Relaxed structures from a DFT study of these cases:
- Br in place of one Al atom in the top plane of the Al/Ru-terminated RuAl(110) surface
- Br in place of one Al atom 2.1 Å below the Al/Ru-terminated RuAl(110) surface
- Br in place of one Al atom 4.2 Å below the Al/Ru-terminated RuAl(110) surface

They can include metastable forms, forms that only their symmetry keeps from distorting, and reference structures, such as a clean host or a free molecule. Many lattices were held, and may come from another functional. Learned potentials proposed many of the starting structures, and made any amorphous part.

A slab (35 Al, 1 Br and 36 Ru atoms), relaxed in rev-vdW-DF2 with the first 24 atoms held:
72
Lattice="8.9748 0 0 -2.9916 8.4615 0 0 0 24.1" pbc="T T F"
Ru 4.487 0 5.5
Al 1.994 0.705 5.5
Ru -0.499 1.41 5.5
Al 5.983 2.115 5.5
Ru 3.49 2.821 5.5
Al 0.997 3.526 5.5
Ru -1.496 4.231 5.5
Al 4.986 4.936 5.5
Ru 2.493 5.641 5.5
Al 0 6.346 5.5
Ru -2.493 7.051 5.5
Al 3.989 7.756 5.5
Al 0 0 7.615
Ru 6.482 0.705 7.615
Al 3.989 1.41 7.615
Ru 1.496 2.115 7.615
Al -0.997 2.821 7.615
Ru 5.485 3.526 7.615
Al 2.992 4.231 7.615
Ru 0.499 4.936 7.615
Al -1.994 5.641 7.615
Ru 4.487 6.346 7.615
Al 1.994 7.051 7.615
Ru -0.499 7.756 7.615
Ru 4.486 0.002 9.723
Al 1.992 0.706 9.718
Ru 8.474 1.41 9.722
Al 5.982 2.122 9.705
Ru 3.488 2.819 9.727
Al 0.996 3.522 9.716
Ru -1.494 4.234 9.723
Al 4.988 4.931 9.706
Ru 2.492 5.639 9.722
Al 0 6.349 9.716
Ru 6.481 7.05 9.724
Al 3.988 7.756 9.709
Al 8.972 0.004 11.832
Ru 6.472 0.72 11.813
Ru 1.494 2.115 11.846
Al -0.996 2.823 11.841
Ru 5.477 3.524 11.833
Ru 0.503 4.936 11.834
Al -1.991 5.637 11.841
Ru 4.487 6.332 11.813
Al 1.994 7.053 11.837
Ru -0.498 7.756 11.841
Al 3.987 1.397 11.853
Al 2.982 4.241 11.854
Al 4.003 7.769 13.843
Al 2.001 0.694 13.949
Ru 8.473 1.409 13.947
Al 5.986 2.117 13.938
Ru 3.485 2.82 13.929
Al 0.992 3.539 13.945
Al 4.986 4.939 13.94
Al -0.013 6.331 13.928
Ru 6.477 7.054 13.937
Ru 7.478 4.226 13.953
Ru 2.503 5.665 13.975
Ru 1.511 8.449 13.975
Ru 6.502 0.576 15.966
Ru 1.503 2.126 16.024
Al 7.965 2.811 16.041
Ru 5.464 3.519 16.04
Ru 0.515 4.983 16.041
Al 6.903 5.664 16.008
Ru 4.354 6.474 15.97
Ru -0.382 7.706 16.035
Al -2.889 8.449 16.021
Al 3.99 1.444 16.057
Al 2.998 4.203 16.054
Br 1.665 6.857 17.387

A slab (35 Al, 1 Br and 36 Ru atoms), relaxed in rev-vdW-DF2 with the first 24 atoms held:
72
Lattice="8.9748 0 0 -2.9916 8.4615 0 0 0 24.1" pbc="T T F"
Ru 4.487 0 5.5
Al 1.994 0.705 5.5
Ru -0.499 1.41 5.5
Al 5.983 2.115 5.5
Ru 3.49 2.821 5.5
Al 0.997 3.526 5.5
Ru -1.496 4.231 5.5
Al 4.986 4.936 5.5
Ru 2.493 5.641 5.5
Al 0 6.346 5.5
Ru -2.493 7.051 5.5
Al 3.989 7.756 5.5
Al 0 0 7.615
Ru 6.482 0.705 7.615
Al 3.989 1.41 7.615
Ru 1.496 2.115 7.615
Al -0.997 2.821 7.615
Ru 5.485 3.526 7.615
Al 2.992 4.231 7.615
Ru 0.499 4.936 7.615
Al -1.994 5.641 7.615
Ru 4.487 6.346 7.615
Al 1.994 7.051 7.615
Ru -0.499 7.756 7.615
Ru 4.487 0.008 9.716
Al 1.993 0.704 9.712
Ru 8.471 1.416 9.716
Al 5.985 2.11 9.718
Ru 3.49 2.82 9.725
Al 0.997 3.525 9.713
Ru -1.496 4.231 9.725
Al 4.984 4.942 9.718
Ru 2.498 5.634 9.716
Al 0.001 6.347 9.712
Ru 6.483 7.043 9.716
Al 3.989 7.756 9.716
Al 0.053 0.023 11.783
Al 3.99 1.409 11.842
Ru 1.503 2.125 11.84
Al 7.976 2.815 11.843
Ru 5.485 3.526 11.82
Al 2.993 4.236 11.843
Ru 0.492 4.926 11.84
Al -1.995 5.643 11.842
Al 1.941 7.028 11.783
Ru -0.499 7.756 11.846
Ru 6.483 0.694 11.857
Ru 4.486 6.358 11.857
Ru 4.498 0 13.948
Ru 8.467 1.398 13.947
Al 5.953 2.205 13.948
Ru 3.468 2.81 13.947
Al 0.997 3.525 13.944
Ru -1.473 4.241 13.946
Al 5.017 4.846 13.948
Ru 2.502 5.652 13.947
Ru 6.473 7.051 13.948
Al 1.993 0.701 13.954
Al 0.002 6.35 13.954
Br 3.989 7.757 14.007
Ru 6.465 0.732 16.002
Ru 1.496 2.141 16.043
Ru 0.499 4.91 16.042
Ru 4.504 6.319 16
Ru -0.499 7.756 16.046
Al 3.975 1.411 16.091
Al 7.969 2.815 16.083
Ru 5.485 3.526 16.086
Al 3 4.235 16.084
Al -1.981 5.639 16.092
Al 0.059 0.032 16.19
Al 1.935 7.019 16.189

A slab (35 Al, 1 Br and 36 Ru atoms), relaxed in rev-vdW-DF2 with the first 24 atoms held:
72
Lattice="8.9748 0 0 -2.9916 8.4615 0 0 0 24.1" pbc="T T F"
Ru 4.487 0 5.5
Al 1.994 0.705 5.5
Ru -0.499 1.41 5.5
Al 5.983 2.115 5.5
Ru 3.49 2.821 5.5
Al 0.997 3.526 5.5
Ru -1.496 4.231 5.5
Al 4.986 4.936 5.5
Ru 2.493 5.641 5.5
Al 0 6.346 5.5
Ru -2.493 7.051 5.5
Al 3.989 7.756 5.5
Al 0 0 7.615
Ru 6.482 0.705 7.615
Al 3.989 1.41 7.615
Ru 1.496 2.115 7.615
Al -0.997 2.821 7.615
Ru 5.485 3.526 7.615
Al 2.992 4.231 7.615
Ru 0.499 4.936 7.615
Al -1.994 5.641 7.615
Ru 4.487 6.346 7.615
Al 1.994 7.051 7.615
Ru -0.499 7.756 7.615
Ru 4.487 0 9.706
Al 1.995 0.709 9.718
Ru 8.469 1.397 9.735
Al 5.984 2.117 9.717
Ru 3.488 2.83 9.75
Al 0.934 3.498 9.656
Ru -1.496 4.231 9.74
Al 5.049 4.963 9.656
Al -0.001 6.344 9.717
Ru -2.485 7.065 9.734
Al 3.987 7.752 9.718
Ru 2.496 5.631 9.75
Ru 6.503 0.714 11.842
Al 4.02 1.319 11.85
Ru 1.511 2.141 11.849
Ru 5.457 3.537 11.849
Br 2.992 4.231 11.843
Ru 0.526 4.925 11.849
Ru 4.474 6.322 11.849
Al 1.963 7.142 11.849
Ru -0.52 7.747 11.842
Al 0 0 11.857
Al 7.975 2.825 11.856
Al -1.991 5.637 11.856
Ru 3.488 2.834 13.934
Ru 2.497 5.626 13.932
Ru 4.488 0 13.979
Al 1.995 0.713 13.952
Ru 8.463 1.398 13.959
Al 5.981 2.118 13.952
Al 0.936 3.496 14.034
Ru -1.495 4.23 13.958
Al 5.048 4.965 14.034
Al 0.003 6.343 13.952
Ru -2.48 7.062 13.959
Al 3.989 7.748 13.953
Ru 6.486 0.705 16.047
Ru -0.502 7.755 16.047
Al 0 -0.001 16.08
Al 3.989 1.411 16.075
Ru 1.509 2.104 16.07
Al -0.991 2.822 16.09
Ru 5.484 3.511 16.067
Al 2.992 4.23 16.08
Ru 0.5 4.949 16.067
Al 6.974 5.638 16.09
Ru 4.474 6.356 16.07
Al 1.994 7.049 16.075
